Relaxed structures: Rh(111) on CaF2(110) (fluorite structure)

The metal film is strained to fit the substrate, and the learned potential PET-MAD placed it. DFT then relaxed the substrate's upper half and the film's two nearest planes, with the rest of the film rigid.

The substrate's slab alone (25 Ca and 50 F atoms), relaxed in r2SCAN+rVV10:
75
Lattice="0 5.4162 0 -19.149 0 0 0 0 27.7846" pbc="T T F"
F -17.234 1.294 5.5
F -13.405 1.294 5.5
F -9.575 1.294 5.5
F -5.745 1.294 5.5
F -1.915 1.294 5.5
F -17.234 4.127 5.501
F -13.404 4.127 5.501
F -9.575 4.127 5.501
F -5.745 4.127 5.501
F -1.915 4.127 5.501
Ca -15.319 0.003 5.657
Ca -11.49 0.003 5.657
Ca -7.66 0.003 5.657
Ca -3.83 0.003 5.657
Ca 0 0.003 5.657
F -15.319 1.362 7.443
F -11.49 1.362 7.443
F -7.66 1.362 7.443
F -3.83 1.362 7.443
F 0 1.362 7.443
Ca -17.234 2.71 7.361
Ca -13.404 2.71 7.361
Ca -9.575 2.71 7.361
Ca -5.745 2.71 7.361
Ca -1.915 2.71 7.361
F -15.319 4.058 7.443
F -11.489 4.058 7.443
F -7.66 4.058 7.443
F -3.83 4.058 7.443
F 0 4.058 7.443
Ca -15.319 0 9.341
Ca -11.489 0 9.341
Ca -7.66 0 9.341
Ca -3.83 0 9.341
Ca 0 0 9.341
F -17.234 1.354 9.341
F -13.404 1.354 9.341
F -9.575 1.354 9.341
F -5.745 1.354 9.341
F -1.915 1.354 9.341
F -17.234 4.062 9.341
F -13.404 4.062 9.341
F -9.575 4.062 9.341
F -5.745 4.062 9.341
F -1.915 4.062 9.341
F -15.319 1.36 11.239
F -11.49 1.36 11.239
F -7.66 1.36 11.239
F -3.83 1.36 11.239
F 0 1.36 11.239
F -15.319 4.056 11.239
F -11.49 4.056 11.239
F -7.66 4.056 11.239
F -3.83 4.056 11.239
F 0 4.056 11.239
Ca -17.234 2.708 11.322
Ca -13.405 2.708 11.322
Ca -9.575 2.708 11.322
Ca -5.745 2.708 11.322
Ca -1.915 2.708 11.322
Ca -15.319 0.001 13.025
Ca -11.49 0.001 13.025
Ca -7.66 0.001 13.025
Ca -3.83 0.001 13.025
Ca 0 0.001 13.025
F -17.234 1.293 13.18
F -13.404 1.293 13.18
F -9.575 1.293 13.18
F -5.745 1.293 13.18
F -1.915 1.293 13.18
F -17.234 4.126 13.18
F -13.405 4.126 13.18
F -9.575 4.126 13.18
F -5.745 4.126 13.18
F -1.915 4.126 13.18

The strained film alone (64 Rh atoms), relaxed in r2SCAN+rVV10:
64
Lattice="0 5.4162 0 -19.149 0 0 0 0 27.7846" pbc="T T F"
Rh -17.909 0.742 15.529
Rh -13.122 0.742 15.529
Rh -8.335 0.742 15.529
Rh -3.547 0.742 15.529
Rh -15.515 2.096 15.529
Rh -10.728 2.096 15.529
Rh -5.941 2.096 15.529
Rh -1.154 2.096 15.529
Rh -17.909 3.45 15.529
Rh -13.122 3.45 15.529
Rh -8.335 3.45 15.529
Rh -3.547 3.45 15.529
Rh -15.515 4.804 15.529
Rh -10.728 4.804 15.529
Rh -5.941 4.804 15.529
Rh -1.154 4.804 15.529
Rh -16.325 0.742 17.656
Rh -11.538 0.742 17.656
Rh -6.751 0.742 17.656
Rh -1.964 0.742 17.656
Rh -18.719 2.096 17.656
Rh -13.932 2.096 17.656
Rh -9.145 2.096 17.656
Rh -4.357 2.096 17.656
Rh -16.325 3.45 17.656
Rh -11.538 3.45 17.656
Rh -6.751 3.45 17.656
Rh -1.964 3.45 17.656
Rh -18.719 4.804 17.656
Rh -13.932 4.804 17.656
Rh -9.145 4.804 17.656
Rh -4.357 4.804 17.656
Rh -14.741 0.742 19.772
Rh -9.953 0.742 19.772
Rh -5.166 0.742 19.772
Rh -0.379 0.742 19.772
Rh -17.134 2.096 19.772
Rh -12.347 2.096 19.772
Rh -7.56 2.096 19.772
Rh -2.772 2.096 19.772
Rh -14.741 3.45 19.772
Rh -9.953 3.45 19.772
Rh -5.166 3.45 19.772
Rh -0.379 3.45 19.772
Rh -17.134 4.804 19.772
Rh -12.347 4.804 19.772
Rh -7.56 4.804 19.772
Rh -2.772 4.804 19.772
Rh -17.932 0.742 21.959
Rh -13.145 0.742 21.959
Rh -8.358 0.742 21.959
Rh -3.57 0.742 21.959
Rh -15.539 2.096 21.959
Rh -10.751 2.096 21.959
Rh -5.964 2.096 21.959
Rh -1.177 2.096 21.959
Rh -17.932 3.45 21.959
Rh -13.145 3.45 21.959
Rh -8.358 3.45 21.959
Rh -3.57 3.45 21.959
Rh -15.539 4.804 21.959
Rh -10.751 4.804 21.959
Rh -5.964 4.804 21.959
Rh -1.177 4.804 21.959
